Relaxed structures: Fm-3m LiI(110) on I-42m Cu2HgSiTe4(110)

2 cells of LiI(110) on 1 of Cu2HgSiTe4(110), with [1-12] along [1-11]; the film is strained by +2.5% and −1.2% in the plane and +0.0% along its normal. The learned potential PET-MAD placed the film on the substrate, for up to three pairs of terminations. DFT then relaxed up to 6 Å on each side of the interface, with the rest of the substrate held and the rest of the film rigid, and the same atoms of each slab alone.

The interface (12 Cu, 6 Hg, 18 I, 18 Li, 6 Si and 24 Te atoms), relaxed in r2SCAN+rVV10:
84
Lattice="7.3147 0 0 -2.1922 6.9785 0 0 0 60.48" pbc="T T F"
Te 6.48 0.96 7.798
Cu 4.273 0.499 8.649
Te 5.495 4.478 9.764
Si 7.286 0.018 9.919
Te 2.431 0.739 10.216
Hg 3.092 3.498 10.58
Te 6.084 0.94 12.001
Cu 6.084 3.532 12.092
Cu 1.551 6.949 12.278
Te 1.226 4.424 12.435
Hg 0 0 14.387
Te 2.676 0.945 14.387
Si 2.561 3.489 14.387
Te 5.023 4.142 14.387
Te 1.273 4.435 16.369
Cu 3.657 0 16.551
Cu -1.096 3.489 16.551
Te 6.027 0.945 16.732
Si 0 0 18.715
Te 2.461 0.653 18.715
Hg 2.561 3.489 18.715
Te 5.237 4.435 18.715
Te 6.027 0.945 20.698
Cu 3.657 0 20.879
Cu -1.096 3.489 20.879
Te 1.273 4.435 21.06
Hg 0 0 23.043
Te 2.676 0.945 23.043
Si 2.561 3.489 23.043
Te 5.023 4.142 23.043
Te 1.273 4.435 25.026
Cu 3.657 0 25.208
Cu -1.096 3.489 25.208
Te 6.027 0.945 25.389
Si 0 0 27.372
Te 2.461 0.653 27.372
Hg 2.561 3.489 27.372
Te 5.237 4.435 27.372
Te 5.978 0.945 29.313
Cu -1.034 3.476 29.497
Cu 3.533 0.05 29.64
Te 1.318 4.439 29.728
Hg -1.753 6.885 31.186
Te 5.064 4.149 31.637
Si 2.554 3.51 31.747
Te 2.84 0.971 31.925
Cu -0.918 4.263 33.721
Te 1.543 4.553 33.767
I 2.806 0.882 35.928
Li 0.733 2.744 35.987
I 5.26 4.48 35.967
Li 2.839 6.095 36.09
I 6.453 0.972 37.897
Li 4.002 2.535 37.897
Li -0.67 6.226 37.884
I 1.678 4.411 38.049
I 2.778 0.929 40.104
Li 0.365 2.67 40.122
I 5.329 4.431 40.077
Li 2.986 6.181 40.12
I 6.428 0.934 42.181
Li 4.051 2.679 42.181
I 1.674 4.423 42.181
Li -0.702 6.168 42.181
I 2.77 0.934 44.292
Li 0.394 2.679 44.292
I 5.332 4.423 44.292
Li 2.955 6.168 44.292
I 6.428 0.934 46.402
Li 4.051 2.679 46.402
I 1.674 4.423 46.402
Li -0.702 6.168 46.402
Li 0.397 2.687 48.377
Li 2.958 6.176 48.377
I 2.77 0.931 48.477
I 5.331 4.421 48.477
I 6.436 0.938 50.533
I 1.683 4.427 50.533
Li 4.064 2.694 50.856
Li -0.689 6.183 50.856
Li 0.398 2.688 52.268
Li 2.959 6.177 52.268
I 2.78 0.944 52.735
I 5.341 4.433 52.735

The strained slab of Fm-3m LiI(110) alone (18 I and 18 Li atoms), relaxed in r2SCAN+rVV10:
36
Lattice="7.3147 0 0 -2.1922 6.9785 0 0 0 30.24" pbc="T T F"
I 2.768 0.933 6.679
I 5.337 4.428 6.676
Li 0.401 2.677 7.143
Li 2.955 6.169 7.145
Li 4.054 2.692 8.564
Li -0.706 6.175 8.566
I 6.425 0.936 8.884
I 1.672 4.427 8.883
I 2.764 0.935 10.934
I 5.324 4.42 10.931
Li 0.388 2.684 11.031
Li 2.948 6.176 11.025
I 6.421 0.934 13.01
Li 4.044 2.679 13.01
I 1.667 4.423 13.01
Li -0.71 6.168 13.01
I 2.763 0.934 15.12
Li 0.386 2.679 15.12
I 5.324 4.423 15.12
Li 2.948 6.168 15.12
I 6.421 0.934 17.231
Li 4.044 2.679 17.231
I 1.667 4.423 17.231
Li -0.71 6.168 17.231
Li 0.39 2.687 19.205
Li 2.951 6.176 19.205
I 2.763 0.932 19.305
I 5.324 4.421 19.305
I 6.429 0.938 21.361
I 1.676 4.427 21.361
Li 4.057 2.694 21.684
Li -0.696 6.183 21.684
Li 0.39 2.688 23.097
Li 2.952 6.177 23.097
I 2.773 0.944 23.564
I 5.334 4.434 23.564
